Relaxed structures from a DFT study of interstitial Si in GaAl7N8 (Cm)

They can include metastable forms and reference structures, such as a clean host or a free molecule. Learned potentials proposed many of the starting structures, and made any amorphous part.

A periodic cell (Al28Ga4N32Si, charge +1, atomic moments summing to 0.5 μB), relaxed in r2SCAN:
65
Lattice="-5.0094 -6.2314 -5.3961 5.0094 -6.2314 5.3961 -5.0098 -6.2314 5.3975" pbc="T T T"
Al -4.975 -7.789 -2.703
N -4.341 -9.293 -1.793
Al -2.468 -9.307 -1.782
N -4.46 -6.214 -1.783
Al -2.543 -6.183 -1.798
Al -4.995 -12.46 0.003
N -1.958 -12.431 0.011
N -6.862 -9.419 -0.039
Ga -4.956 -9.361 0.011
N -1.88 -9.286 0.023
N -1.955 -3.076 0.009
Al -0.048 -3.03 -0.004
Ga -0.013 -0.02 0.001
N -2.205 -6.048 0.074
Si -0.623 -5.821 0.762
N 0.639 -10.969 0.922
Al -7.492 -10.927 0.901
N -4.369 -10.93 0.924
Al -2.49 -10.869 0.903
Al -2.567 -7.769 0.939
N -4.459 -7.737 0.94
N 0.618 -1.565 0.921
N 0.921 -8.235 1.028
Al -2.749 -4.485 0.954
N 0.508 -4.461 1.027
Al -5.019 -14.053 2.604
Al 0.01 -7.747 2.633
N -1.845 -14.054 2.668
N -6.909 -13.972 2.72
N -6.897 -10.894 2.713
Al -4.987 -10.917 2.702
Al 0.035 -10.87 2.687
N -1.847 -10.843 2.675
N -1.929 -7.789 2.706
N -1.935 -4.646 2.681
Al -4.974 -7.783 2.752
Al -0.003 -4.602 2.837
N -4.198 -12.529 3.282
Al -2.333 -12.44 3.44
N -4.42 -15.568 3.6
Al -2.496 -15.558 3.603
N -4.42 -9.364 3.616
Al -2.523 -9.342 3.598
N 0.608 -9.323 3.561
Al 2.496 -9.327 3.605
N -4.386 -6.21 3.566
Al -2.497 -6.221 3.604
N 0.608 -6.208 3.613
Al 2.494 -6.218 3.614
Ga -4.16 -13.128 5.058
Ga -0.09 -9.315 5.338
Al -4.984 -15.71 5.419
N -2.045 -12.498 5.387
Al -0.037 -12.445 5.404
N -2.019 -9.343 5.404
N -1.885 -6.238 5.392
Al -2.568 -10.875 6.329
N 0.434 -10.889 6.333
Al -2.515 -7.763 6.301
N 0.598 -7.785 6.258
Al 2.487 -7.755 6.291
Al -2.285 -14.178 6.4
N -1.944 -10.888 8.115
Al -0.06 -10.904 8.127
N -1.833 -14.002 8.179

A periodic cell (Al28Ga4N32Si, charge +1, atomic moments summing to 0.5 μB), relaxed in r2SCAN:
65
Lattice="-5.0094 -6.2314 -5.3961 5.0094 -6.2314 5.3961 -5.0098 -6.2314 5.3975" pbc="T T T"
Al -5.1 -7.791 -2.741
Al -2.749 -9.393 -2.005
N -4.591 -9.361 -1.888
N -4.441 -6.296 -1.796
Al -2.548 -6.267 -1.806
Al -2.478 -3.13 -1.787
Si -0.623 -8.964 -0.634
N -2.26 -9.38 -0.193
N -1.974 -12.443 -0.008
Ga -0.018 -12.436 -0.005
Ga -5.083 -9.363 -0.022
N -2.016 -6.254 0.004
Ga -0.024 -6.35 -0.012
Al -5.001 -6.221 -0.039
N -1.939 -3.125 0.004
Al -0.039 -3.135 -0.015
N -7.179 -9.351 0.073
N -4.502 -10.932 0.934
Al -2.59 -10.925 0.867
N -4.525 -7.771 0.93
Al -2.623 -7.783 0.882
Al -2.534 -4.675 0.888
N 0.54 -4.657 0.881
N 0.552 -1.607 0.89
Al -7.36 -11.098 0.981
N 0.804 -11.093 1.102
N 0.942 -7.503 1.232
N -6.997 -14.045 2.633
Al -5.071 -13.97 2.592
N -1.918 -10.907 2.635
N -1.923 -7.801 2.642
Al -0.094 -4.702 2.649
N -1.976 -14.035 2.683
Al -0.029 -10.982 2.745
N -1.977 -4.679 2.691
N -6.871 -10.94 2.767
Al -4.999 -10.908 2.75
Al -4.985 -7.804 2.768
Al -0.018 -7.708 2.784
N -4.542 -15.61 3.378
N -4.392 -12.482 3.532
N 0.614 -9.357 3.486
Al -2.607 -15.59 3.552
Al -2.519 -12.468 3.559
N -4.395 -9.361 3.604
Al -2.512 -9.363 3.556
N -4.407 -6.211 3.554
Al -2.528 -6.235 3.568
N 0.552 -6.165 3.65
Al 2.449 -6.236 3.586
N -1.86 -12.402 5.32
N -1.892 -6.308 5.345
N -1.979 -9.366 5.35
Ga -0.035 -9.359 5.366
Al -0.014 -6.239 5.389
Al -4.054 -15.531 6.187
Al -2.585 -10.925 6.228
Al -2.572 -7.822 6.231
N 0.593 -10.946 6.259
N 0.597 -7.761 6.251
Al 2.483 -7.795 6.271
Al -2.258 -13.831 6.402
Al -0.081 -10.971 7.996
N -1.987 -10.94 8.022
N -1.824 -14.024 8.2

A periodic cell (Al28Ga4N32Si), relaxed in r2SCAN:
65
Lattice="-5.0094 -6.2314 -5.3961 5.0094 -6.2314 5.3961 -5.0098 -6.2314 5.3975" pbc="T T T"
Al -5.088 -7.827 -2.794
Al -2.744 -6.259 -2.035
N -4.59 -6.252 -1.902
N -4.406 -9.281 -1.81
Al -2.516 -9.342 -1.842
Al -2.521 -3.135 -1.833
N -2.255 -6.23 -0.238
N -6.938 -9.407 -0.094
Ga -5.01 -9.337 -0.029
N -1.901 -9.312 -0.037
N -2.004 -3.074 -0.021
Al -7.573 -10.932 0.796
Al -2.543 -7.775 0.82
Al -2.59 -4.637 0.826
N 0.541 -1.646 0.828
N -4.412 -10.915 0.851
Al -2.524 -10.881 0.854
N 0.56 -10.918 0.852
N -4.454 -7.734 0.892
N 0.843 -8.117 1.127
N 0.914 -4.382 1.201
Al -5.08 -14.052 2.604
N -6.987 -14.037 2.598
N -7.007 -10.912 2.577
Al -0.073 -10.91 2.624
Al -5.062 -10.822 2.614
N -1.882 -7.776 2.602
N -1.902 -4.666 2.608
N -1.963 -14.02 2.656
N -1.957 -10.903 2.653
Al -4.973 -7.756 2.698
Al -0.004 -7.878 2.76
Al 0.003 -4.602 2.765
N -4.492 -12.474 3.338
Al -2.534 -15.571 3.527
Al -2.576 -12.465 3.534
N -4.375 -9.298 3.504
Al -2.519 -9.334 3.521
N -4.348 -6.22 3.536
Al -2.471 -6.231 3.527
N -4.427 -15.549 3.57
N 0.598 -9.428 3.565
N 0.587 -6.246 3.556
Al 2.514 -6.235 3.576
Si -5.638 -11.903 4.685
Al -0.032 -12.466 5.335
Al -5.062 -9.539 5.301
N -1.915 -9.319 5.299
N -1.926 -6.252 5.328
Al -5 -15.58 5.378
N -2.025 -12.482 5.401
Ga 0.003 -9.341 5.359
Al -0.025 -6.228 5.374
N 3.02 -6.216 5.37
Ga -4.25 -12.521 6.157
Al -2.581 -7.821 6.197
Al -2.335 -14.171 6.34
N 0.526 -10.947 6.305
N 0.576 -7.758 6.257
Al 2.46 -7.769 6.26
Al -2.314 -10.792 6.353
N -1.841 -14.027 8.13
Al 0.032 -10.908 8.121
N -1.821 -10.911 8.157
Ga -0.04 -12.511 10.745

A periodic cell (Al28Ga4N32Si, charge -2), relaxed in r2SCAN:
65
Lattice="-5.0094 -6.2314 -5.3961 5.0094 -6.2314 5.3961 -5.0098 -6.2314 5.3975" pbc="T T T"
Al -4.801 -7.842 -2.734
Al -2.235 -6.22 -1.902
Al -2.536 -9.434 -1.757
N -4.411 -6.219 -1.807
N -4.389 -9.36 -1.739
N -6.92 -12.45 0.042
N -1.985 -12.451 0.027
Ga -0.036 -12.451 -0.001
N -6.992 -9.28 -0.018
Ga -5.042 -9.275 0.019
N -1.896 -9.319 0.013
Al -0.003 -9.292 0.013
Al -4.881 -6.219 0.041
N -1.895 -3.119 0.013
Al -0.003 -3.146 0.015
N -2.007 -6.219 0.055
Al -5.012 -12.449 0.185
Ga -0.069 -6.218 0.366
N 0.617 -10.86 0.836
Al -7.554 -10.848 0.845
N 0.62 -1.579 0.837
Al -2.47 -10.868 0.941
N -4.362 -10.824 0.911
Al -2.501 -7.794 0.948
Al -2.501 -4.644 0.949
N -4.376 -7.746 0.97
N 0.592 -7.895 1.147
N 0.592 -4.543 1.146
N -7.136 -14.221 2.631
Al -5.182 -14.188 2.603
N -1.657 -14.096 2.618
N -1.657 -10.802 2.618
N -7.14 -10.68 2.63
Al -5.186 -10.714 2.597
Al 0.21 -10.826 2.662
Al -5.034 -7.73 2.723
N -5.469 -12.448 2.799
N -1.946 -7.798 2.763
N -1.947 -4.638 2.764
Al -0.06 -7.797 2.856
Al -0.061 -4.641 2.854
Al -1.881 -12.448 3.536
N -4.481 -15.635 3.587
Al -2.562 -15.445 3.583
Al -2.556 -9.451 3.583
N -4.478 -9.277 3.587
Al 2.472 -9.237 3.64
N -4.39 -6.223 3.581
Al -2.506 -6.218 3.633
Al 2.439 -6.22 3.633
N 0.62 -9.308 3.66
N 0.539 -6.219 3.716
Si -4.048 -12.458 3.852
N -1.981 -9.391 5.378
Ga -0.032 -9.393 5.419
N -1.748 -12.452 5.487
Al -2.541 -7.822 6.243
Al -2.532 -13.971 6.314
Al -2.533 -10.933 6.313
N 0.646 -7.843 6.309
Al 2.539 -7.801 6.337
N 0.633 -10.924 6.366
N -1.913 -13.951 8.128
N -1.915 -10.953 8.127
Al -0.026 -10.947 8.118

A periodic cell (Al56Ga8N64Si, charge +2), relaxed in r2SCAN:
129
Lattice="-10.0192 -6.2314 0.0014 10.0192 -6.2314 -0.0014 -0.0004 -6.2314 10.7936" pbc="T T T"
N -1.888 -9.327 0.001
N -1.888 -3.136 0.001
Al -2.47 -10.898 0.899
Al 2.514 -10.9 0.906
N 0.614 -10.849 0.925
Al -7.505 -7.794 0.907
N -4.434 -7.757 0.919
Al -2.567 -7.81 0.898
N 5.657 -7.768 0.911
Al 7.549 -7.797 0.898
Al 2.758 -7.735 0.92
N -4.434 -4.706 0.918
Al -2.567 -4.653 0.898
Al 2.76 -4.729 0.919
N 5.656 -4.695 0.911
N 0.614 -1.613 0.924
N 0.522 -7.708 0.988
N 0.522 -4.754 0.988
Si 1.143 -6.231 1.775
Al 0.009 -13.998 2.703
Al -4.909 -10.878 2.712
N -1.891 -10.895 2.703
Al 0.009 -10.927 2.703
N 3.102 -10.917 2.697
Al 4.996 -10.907 2.704
N 3.244 -7.871 2.738
N -6.917 -7.777 2.698
Al -5.023 -7.787 2.706
N -1.996 -7.809 2.707
Al 5.11 -7.816 2.71
N 8.128 -7.799 2.701
N -1.997 -4.654 2.708
N 3.245 -4.592 2.738
Al -0.193 -7.966 2.795
Al -0.194 -4.496 2.794
N 0.5 -6.231 3.448
Al 2.757 -6.231 3.532
Al -2.464 -12.463 3.604
N 0.597 -12.463 3.598
Al 2.504 -12.463 3.594
Al -2.547 -9.372 3.623
N 0.637 -9.376 3.575
Al 2.553 -9.371 3.608
N 5.614 -9.367 3.615
Al -7.466 -9.324 3.609
N -4.405 -9.326 3.617
Al 7.472 -9.322 3.622
N -4.417 -6.231 3.56
Al -2.552 -6.231 3.613
N 5.66 -6.231 3.563
N 0.638 -3.087 3.575
Ga 0.003 -15.557 5.419
Ga -4.987 -12.462 5.408
N -1.893 -12.463 5.403
Al 0.012 -12.462 5.396
N 3.055 -12.463 5.391
Ga 5.003 -12.462 5.402
N -1.942 -9.351 5.398
Ga 0.003 -9.368 5.419
N 3.113 -9.354 5.402
Al 5.015 -9.352 5.404
N -6.907 -9.34 5.403
Al -5.004 -9.341 5.405
N 8.078 -9.343 5.397
N -1.887 -6.231 5.38
Al 0.004 -6.231 5.401
N 3.061 -6.231 5.37
Al -2.499 -14.016 6.303
N 0.631 -13.981 6.315
Al 2.526 -14.021 6.298
Al -7.496 -10.898 6.288
N -4.391 -10.869 6.319
Al -2.499 -10.91 6.303
N 0.631 -10.943 6.315
Al 2.526 -10.905 6.298
N 5.641 -10.873 6.31
Al 7.527 -10.905 6.3
N -4.379 -7.82 6.311
Al -2.492 -7.788 6.301
N 0.627 -7.752 6.289
Al 2.523 -7.796 6.286
N 5.629 -7.824 6.318
N 0.627 -4.709 6.288
N -1.892 -14.006 8.099
Al 0.004 -14.028 8.066
N 3.135 -14.028 8.08
Al -9.992 -10.903 8.089
N -6.919 -10.895 8.089
Al -5.023 -10.894 8.088
N -1.892 -10.92 8.098
Al 0.004 -10.898 8.065
N 3.135 -10.898 8.08
Al 5.039 -10.906 8.084
N 8.154 -10.897 8.085
Al -4.981 -7.788 8.085
N -1.865 -7.797 8.086
Al 0.027 -7.791 8.088
N 3.1 -7.799 8.088
Al 4.996 -7.8 8.086
Al -2.59 -12.463 8.94
N 0.657 -12.463 8.913
N 5.672 -12.463 8.948
N -4.372 -9.35 8.948
N 5.647 -9.345 8.947
N 0.633 -6.231 8.948
Al -2.478 -15.578 8.982
N 0.603 -15.557 9.001
Al 2.511 -15.564 8.98
Al -7.492 -12.463 8.985
N -4.464 -12.463 8.979
Al 2.579 -12.463 8.953
Al 7.558 -12.463 8.962
N 0.602 -9.368 9
Al 2.511 -9.361 8.98
Al -2.477 -9.348 8.981
Ga -0.225 -12.463 10.545
N 3.267 -12.463 10.683
Al 5.143 -12.463 10.742
Al 0.005 -15.58 10.783
N 3.049 -15.56 10.79
Ga -10.005 -12.463 10.782
N -6.936 -12.463 10.793
Al -5.037 -12.463 10.786
N -2.07 -12.463 10.767
N 8.081 -12.463 10.783
Ga -5.003 -9.35 10.771
N 3.049 -9.366 10.79
Al 0.005 -9.346 10.783
Ga 5.017 -9.344 10.77

A periodic cell (Al56Ga8N64Si, charge +4), relaxed in r2SCAN:
129
Lattice="-10.0192 -6.2314 0.0014 10.0192 -6.2314 -0.0014 -0.0004 -6.2314 10.7936" pbc="T T T"
N -1.917 -9.347 -0.001
N -1.965 -6.212 0.026
N 8.054 -6.246 0.016
N -1.896 -3.112 0.018
Al -2.515 -10.892 0.873
N 0.611 -10.877 0.904
Al 2.502 -10.914 0.889
Al -7.495 -7.788 0.87
N -4.41 -7.764 0.921
Al -2.515 -7.789 0.904
N 0.572 -7.824 0.908
Al 2.45 -7.791 0.86
N 5.611 -7.772 0.898
Al 7.482 -7.814 0.88
N -4.399 -4.699 0.935
Al -2.524 -4.65 0.892
Al 2.54 -4.689 0.864
N 5.612 -4.73 0.925
N 0.65 -4.647 0.882
N 0.619 -1.589 0.9
Al 4.837 -7.821 2.56
Al -9.903 -7.684 2.643
Al 0.109 -4.828 2.604
Al 0.029 -10.853 2.668
N 3.091 -10.905 2.692
Al 4.99 -10.891 2.7
N -1.879 -10.827 2.659
N -6.971 -7.795 2.702
Al -5.023 -7.786 2.686
N -1.919 -7.761 2.702
Al -0.019 -7.811 2.688
N 3.017 -7.78 2.664
N 3.098 -4.711 2.706
Al 5.026 -4.712 2.69
N -1.826 -4.649 2.709
N 8.088 -7.867 2.816
Si -1.533 -3.195 3.548
N 0.571 -12.426 3.601
Al 2.502 -12.438 3.594
Al -2.355 -12.297 3.564
Al -7.384 -9.365 3.586
N -4.456 -9.376 3.594
Al 2.48 -9.354 3.589
Al -2.537 -9.3 3.59
N 0.602 -9.339 3.567
N 5.401 -9.286 3.637
N 5.731 -6.393 3.59
N 0.59 -6.268 3.612
Al 2.468 -6.263 3.599
N -4.409 -6.22 3.555
Al -2.525 -6.231 3.608
N 0.307 -3.137 3.552
Al 6.545 -8.078 4.346
N 8.028 -9.277 5.246
N -1.923 -12.492 5.379
N 3.02 -12.459 5.393
Ga -5.077 -12.417 5.436
Al 0.019 -12.442 5.404
Al 4.817 -9.471 5.447
N -6.971 -9.357 5.395
N 2.993 -9.361 5.42
Al -5.02 -9.346 5.405
N -1.986 -9.347 5.384
Ga -0.032 -9.341 5.396
Ga -5.043 -6.253 5.393
Al -0.033 -6.25 5.399
N 3.039 -6.253 5.389
N -1.93 -6.212 5.387
Ga -9.871 -9.342 5.537
N 5.729 -7.876 6.169
N 0.601 -13.959 6.346
Al 2.524 -14.005 6.322
Al -7.512 -10.928 6.324
N -4.41 -10.879 6.315
Al -2.517 -10.881 6.321
N 0.562 -10.935 6.325
Al 2.442 -10.921 6.328
N 5.594 -10.892 6.316
Al 7.466 -10.924 6.285
N -4.422 -7.829 6.313
Al -2.524 -7.784 6.307
N 0.572 -7.752 6.32
Al 2.444 -7.8 6.314
N 0.605 -4.733 6.325
Al -2.36 -13.961 6.463
N 3.102 -14.032 8.099
N -6.908 -10.912 8.091
Al -5.015 -10.906 8.109
N -1.912 -10.912 8.1
Al -0.012 -10.9 8.11
N 3.1 -10.907 8.091
Al 4.994 -10.923 8.106
N 8.11 -10.894 8.059
Al -5.016 -7.798 8.102
N -1.917 -7.785 8.095
Al -0.022 -7.791 8.099
N 3.135 -7.799 8.064
Al 5.025 -7.807 8.081
Al -0.008 -4.691 8.117
N -1.858 -14.016 8.179
Al 0.045 -14.012 8.161
N 5.638 -9.355 8.93
N 0.625 -6.243 8.947
Al -2.495 -15.598 9.011
N 0.595 -15.595 8.988
Al 2.498 -15.593 8.987
Al -7.492 -12.474 8.986
N -4.41 -12.481 8.968
Al 2.525 -12.463 8.993
N 5.601 -12.469 8.985
Al 7.497 -12.466 8.982
Al -2.516 -12.438 9.028
N 0.632 -12.448 8.961
N -4.387 -9.356 8.953
Al 2.497 -9.35 8.975
Al -2.496 -9.342 8.995
N 0.592 -9.34 8.984
Al -0.011 -15.587 10.782
N 3.039 -15.584 10.785
N -6.908 -12.465 10.785
Al -5.007 -12.468 10.788
Ga -0.016 -12.47 10.771
N 3.109 -12.479 10.786
Al 5.004 -12.474 10.766
Ga -5.039 -9.367 10.767
Al 0.013 -9.35 10.772
N 3.061 -9.351 10.777
Ga 5.008 -9.349 10.778
Ga -0.008 -6.223 10.767

A periodic cell (Al56Ga8N64Si), relaxed in r2SCAN:
129
Lattice="-10.0192 -6.2314 0.0014 10.0192 -6.2314 -0.0014 -0.0004 -6.2314 10.7936" pbc="T T T"
N -1.904 -9.362 0.018
Ga 4.981 -9.332 0.033
Al -5.015 -6.225 0.008
N -1.968 -6.233 0.017
N -1.91 -3.102 0.01
Ga 4.984 -3.123 0.031
Al 2.467 -4.661 0.836
Al -2.523 -10.909 0.913
N 0.599 -10.882 0.921
Al 2.492 -10.913 0.894
Al -7.529 -7.774 0.891
Al -2.524 -7.8 0.899
N 0.597 -7.826 0.892
Al 2.483 -7.798 0.851
N 5.61 -7.757 0.919
Al 7.497 -7.788 0.906
N -4.414 -7.745 0.911
N -4.415 -4.701 0.929
Al -2.523 -4.661 0.897
N 5.608 -4.7 0.91
N 0.58 -4.633 0.885
N 0.596 -1.578 0.916
N 3.062 -7.792 2.643
N 3.026 -4.663 2.619
N -1.918 -10.916 2.713
Al -0.019 -10.909 2.697
N 3.101 -10.909 2.687
Al 5.003 -10.902 2.711
Al -5.058 -10.821 2.664
N -6.922 -7.771 2.681
Al -5.013 -7.754 2.694
N -1.921 -7.797 2.676
Al -0.05 -7.813 2.654
Al 4.963 -7.809 2.661
N 8.094 -7.779 2.708
Al 9.994 -7.779 2.69
N -1.944 -4.655 2.685
Al -0.061 -4.647 2.652
Al 2.298 -6.241 3.405
N 5.555 -6.233 3.394
N -4.388 -9.283 3.54
N 0.627 -9.344 3.529
N 0.457 -6.23 3.521
N 0.597 -3.112 3.522
Al -2.559 -12.464 3.59
N 0.565 -12.461 3.605
Al 2.48 -12.459 3.586
Al -7.531 -9.333 3.569
Al -2.52 -9.336 3.579
Al 2.518 -9.344 3.57
N 5.583 -9.328 3.609
Al 7.489 -9.342 3.586
N -4.393 -6.213 3.559
Al -2.496 -6.234 3.584
Si 4.424 -5.673 4.744
N 2.802 -6.239 5.198
Al -5.051 -9.524 5.342
Al -0.014 -12.459 5.4
N 3.028 -12.445 5.382
Al 5.045 -9.363 5.424
N 8.115 -9.421 5.359
N -7.008 -9.292 5.385
N -1.885 -9.312 5.353
Ga 0.038 -9.315 5.365
N 3.128 -9.328 5.38
Ga -5.03 -6.279 5.39
N -1.919 -6.256 5.388
Al -0.012 -6.24 5.369
Ga 0.033 -3.139 5.364
N -1.994 -12.482 5.453
Ga -4.211 -12.521 6.214
N 0.562 -13.983 6.324
Al 2.479 -13.995 6.292
Al -7.558 -10.87 6.253
N 0.598 -10.928 6.313
Al 2.512 -10.887 6.284
N 5.613 -10.923 6.31
Al 7.506 -10.947 6.293
N -4.436 -7.877 6.28
Al -2.546 -7.809 6.28
Al 2.511 -7.779 6.255
N 0.625 -7.745 6.311
N 0.588 -4.72 6.312
Al -2.299 -14.183 6.394
Al -2.288 -10.78 6.402
N -4.071 -10.602 6.646
N 5.88 -8.129 6.58
N -6.883 -10.909 8.042
Al 0.056 -14.026 8.137
N 3.1 -14.03 8.079
Al 0.08 -10.902 8.134
N 3.109 -10.89 8.079
Al 5.016 -10.924 8.094
N 8.109 -10.92 8.092
Al -5.011 -7.811 8.069
N -1.912 -7.797 8.08
Al -0.01 -7.784 8.076
N 3.144 -7.778 8.051
Al -0.014 -4.685 8.086
N -1.816 -14.038 8.186
N -1.779 -10.91 8.195
Al -4.984 -10.835 8.206
Al 5.029 -7.881 8.21
N 0.625 -6.234 8.94
Al -2.491 -15.605 9.02
N 0.608 -15.609 8.989
Al 2.502 -15.593 8.961
Al -7.494 -12.459 8.961
N -4.393 -12.475 8.997
Al -2.465 -12.465 9.011
N 0.673 -12.468 8.967
Al 2.552 -12.465 8.979
N 5.583 -12.483 8.983
Al 7.484 -12.478 8.979
N 5.635 -9.414 9.034
N -4.392 -9.299 9.046
Al -2.495 -9.345 9.005
N 0.617 -9.315 8.986
Al 2.505 -9.325 8.962
Al -0.004 -15.593 10.784
N 3.032 -15.594 10.766
N -6.921 -12.457 10.768
Ga -0.021 -12.463 10.778
N 3.099 -12.462 10.778
Al 5.005 -12.463 10.792
N 8.043 -12.464 10.782
Ga 9.999 -12.461 10.774
Al -0.01 -9.329 10.775
N 3.034 -9.325 10.763

A periodic cell (Al56Ga8N64Si, charge -2), relaxed in r2SCAN:
129
Lattice="-10.0192 -6.2314 0.0014 10.0192 -6.2314 -0.0014 -0.0004 -6.2314 10.7936" pbc="T T T"
Ga 0.001 -12.452 0
Ga -5.018 -9.336 0.003
Al 0.017 -9.341 0.012
N 3.079 -9.333 0.016
Ga 5.035 -9.322 0.028
N -6.911 -6.231 0.01
Al -5.01 -6.22 0.015
N -1.938 -6.213 0.016
Ga 0.006 -6.234 0.004
N 3.111 -6.228 0.003
N 8.078 -6.219 0.006
N -1.904 -3.092 0.02
Al -0.009 -3.107 0.002
N 3.043 -3.108 0.003
Al -2.493 -10.902 0.855
N 0.665 -10.872 0.894
Al 2.541 -10.9 0.911
Al -7.542 -7.776 0.908
Al -2.506 -7.763 0.864
N 0.635 -7.816 0.928
Al 2.524 -7.779 0.924
N -4.397 -7.733 0.887
N 5.652 -7.733 0.933
N -4.372 -4.696 0.927
Al -2.475 -4.653 0.922
Al 2.49 -4.675 0.901
N 5.624 -4.707 0.892
N 0.605 -4.634 0.924
N 0.594 -1.582 0.931
Al 7.55 -7.755 0.957
N -1.804 -10.872 2.533
N -1.891 -7.751 2.601
Al -5.072 -7.702 2.636
Al -0.014 -13.987 2.734
Al 0.047 -10.878 2.675
N 3.19 -10.92 2.69
Al 0.004 -7.823 2.719
N 3.18 -7.759 2.694
N -6.956 -7.737 2.68
Al 5.074 -7.749 2.716
Al -4.944 -4.661 2.71
Al 0.019 -4.66 2.719
N 3.071 -4.693 2.682
Al 4.96 -4.669 2.66
N -1.882 -4.646 2.719
N 8.116 -7.709 2.753
Al -2.663 -9.352 3.314
N -4.596 -9.263 3.377
N 0.817 -9.354 3.451
N 0.613 -12.429 3.616
Al 2.502 -12.437 3.596
Al -7.435 -9.334 3.608
Al 2.651 -9.34 3.558
N 5.635 -9.328 3.608
Al 7.55 -9.289 3.605
N -4.347 -6.22 3.551
Al -2.448 -6.249 3.618
N 0.59 -6.244 3.602
Al 2.498 -6.241 3.596
N 5.615 -6.191 3.576
N 0.656 -3.098 3.565
Al -2.509 -12.154 3.778
N -2.975 -10.418 4.78
Al -4.722 -9.495 5.325
Ga 0.355 -9.444 5.349
Al 0.07 -12.49 5.441
N 3.107 -12.489 5.377
Ga -9.972 -9.36 5.408
N -6.812 -9.385 5.387
N 3.158 -9.362 5.405
Al 5.057 -9.357 5.407
Si -1.786 -9.27 5.435
N 8.102 -9.345 5.404
Ga -4.987 -6.256 5.373
Al 0.032 -6.252 5.418
N 3.055 -6.254 5.39
Ga 4.992 -6.263 5.416
N -1.872 -6.107 5.432
N -1.793 -12.592 5.515
Al -2.462 -14.069 6.335
Al 2.6 -14.074 6.29
N 0.701 -14.03 6.338
Al 2.628 -10.951 6.331
Al -7.438 -10.9 6.313
N 5.644 -10.885 6.33
Al 7.542 -10.849 6.32
N 5.654 -7.854 6.343
N -4.44 -7.821 6.341
N 0.705 -7.751 6.345
Al 2.561 -7.791 6.322
N 0.666 -4.717 6.331
Al -2.638 -11.145 6.443
N 0.799 -11.04 6.383
N -4.557 -11.022 6.519
Al -2.593 -7.525 6.466
Al -4.984 -14.026 8.119
N -1.875 -14.029 8.131
Al 0.035 -14.02 8.098
N 3.117 -14.032 8.121
Al -9.984 -10.911 8.101
Al -0.001 -10.915 8.074
N 3.169 -10.903 8.134
Al 5.049 -10.908 8.115
N 8.14 -10.894 8.115
Al -5.018 -7.812 8.112
Al -0.001 -7.8 8.083
N 3.142 -7.799 8.12
N -1.897 -10.97 8.198
N -6.956 -10.902 8.162
Al -5.074 -10.927 8.224
N -1.889 -7.71 8.208
Al -2.467 -15.574 9.002
N 0.595 -15.577 9.01
Al 2.487 -15.571 9.019
Al -7.513 -12.476 9.01
N -4.413 -12.49 9.048
Al -2.51 -12.49 9.044
N 0.641 -12.464 8.968
Al 2.529 -12.465 8.995
N 5.614 -12.472 8.999
Al 7.516 -12.426 9.044
N 0.592 -9.355 8.992
Al 2.499 -9.353 8.991
N 5.659 -9.352 8.967
N -4.384 -9.35 8.989
Al -2.481 -9.344 8.984
N 0.627 -6.247 8.961
N -1.893 -15.56 10.78
Al 5.015 -12.463 10.791
